Relaxed surfaces of ZnSe (P63mc)

Miller indices refer to the conventional cell with roughly a = 4.0 Å, c = 6.5 Å. A slab's termination, or an adsorbate's site, needn't be the most stable one. Unless it was free, the lattice is the bulk crystal's, which may come from another functional.

A (11-20) slab (14 Se and 14 Zn atoms), relaxed in r2SCAN+rVV10:
28
Lattice="6.5432 0 0 0 6.8954 0 0 0 25.8831" pbc="T T F"
Se 2.491 1.246 6.815
Se 5.763 5.65 6.815
Zn 0.262 0.778 7.451
Zn 3.534 6.118 7.451
Zn 3.245 2.267 8.875
Zn 6.517 4.629 8.875
Se 5.714 2.302 8.962
Se 2.443 4.594 8.962
Se 2.442 1.158 10.934
Se 5.714 5.738 10.934
Zn 6.533 1.152 10.969
Zn 3.262 5.744 10.969
Zn 3.258 2.288 12.942
Se 5.704 2.304 12.942
Se 2.433 4.591 12.942
Zn 6.529 4.607 12.942
Se 2.442 1.158 14.949
Zn 6.533 1.152 14.914
Zn 3.262 5.744 14.914
Se 5.714 5.738 14.949
Se 5.714 2.302 16.922
Se 2.443 4.594 16.922
Zn 3.245 2.267 17.008
Zn 6.517 4.629 17.008
Zn 0.262 0.778 18.432
Zn 3.534 6.118 18.432
Se 2.491 1.246 19.068
Se 5.763 5.65 19.068

A (21-30) slab (16 Se and 16 Zn atoms), relaxed in r2SCAN+rVV10:
32
Lattice="6.5432 0 0 0 10.5328 0 0 0 23.4961" pbc="T T F"
Se 2.493 8.353 6.813
Se 5.754 5.902 7.296
Zn 0.281 7.995 7.537
Zn 3.524 6.489 7.826
Se 2.508 1.58 8.055
Zn 3.153 9.851 8.615
Se 5.671 9.768 8.716
Zn 0.31 1.317 8.786
Zn 6.511 5.288 9.509
Se 2.433 5.236 9.57
Zn 3.228 2.909 9.924
Se 5.694 3.013 10.009
Se 2.412 9.028 10.841
Zn 6.493 9.014 10.93
Se 5.694 6.744 11.332
Zn 3.235 6.753 11.304
Se 2.423 2.284 12.164
Zn 6.507 2.275 12.192
Zn 3.222 0.014 12.566
Se 5.684 0.001 12.656
Se 2.422 6.015 13.487
Zn 6.5 6.119 13.572
Se 5.705 3.792 13.926
Zn 3.239 3.74 13.987
Zn 3.581 7.712 14.71
Se 2.399 9.793 14.78
Zn 6.425 9.71 14.881
Se 5.779 7.448 15.441
Zn 0.252 2.539 15.67
Zn 3.552 1.033 15.959
Se 2.482 3.126 16.2
Se 5.764 0.675 16.683

A (10-10) slab (14 Se and 14 Zn atoms), relaxed in r2SCAN+rVV10 with the first 8 atoms held:
28
Lattice="3.981 0 0 0 6.5432 0 0 0 35.7753" pbc="T T F"
Zn 0 3.308 15.015
Se 0 5.754 15.015
Zn 0 0.037 17.313
Se 0 2.482 17.313
Zn 1.991 3.308 18.462
Se 1.991 5.754 18.462
Zn 1.991 0.037 20.761
Se 1.991 2.482 20.761
Se 1.991 2.604 6.777
Zn 1.991 0.411 7.537
Zn 0 3.222 8.017
Se 0 5.746 8.126
Se 0 2.486 10.387
Zn 0 0.039 10.453
Zn 1.991 3.289 11.548
Se 1.991 5.744 11.581
Zn 1.991 0.043 13.874
Se 1.991 2.486 13.86
Zn 0 3.314 21.901
Se 0 5.757 21.916
Zn 0 0.017 24.228
Se 0 2.472 24.194
Zn 1.991 3.31 25.322
Se 1.991 5.758 25.389
Se 1.991 2.474 27.65
Zn 1.991 6.494 27.759
Zn 0 3.683 28.239
Se 0 5.876 28.999
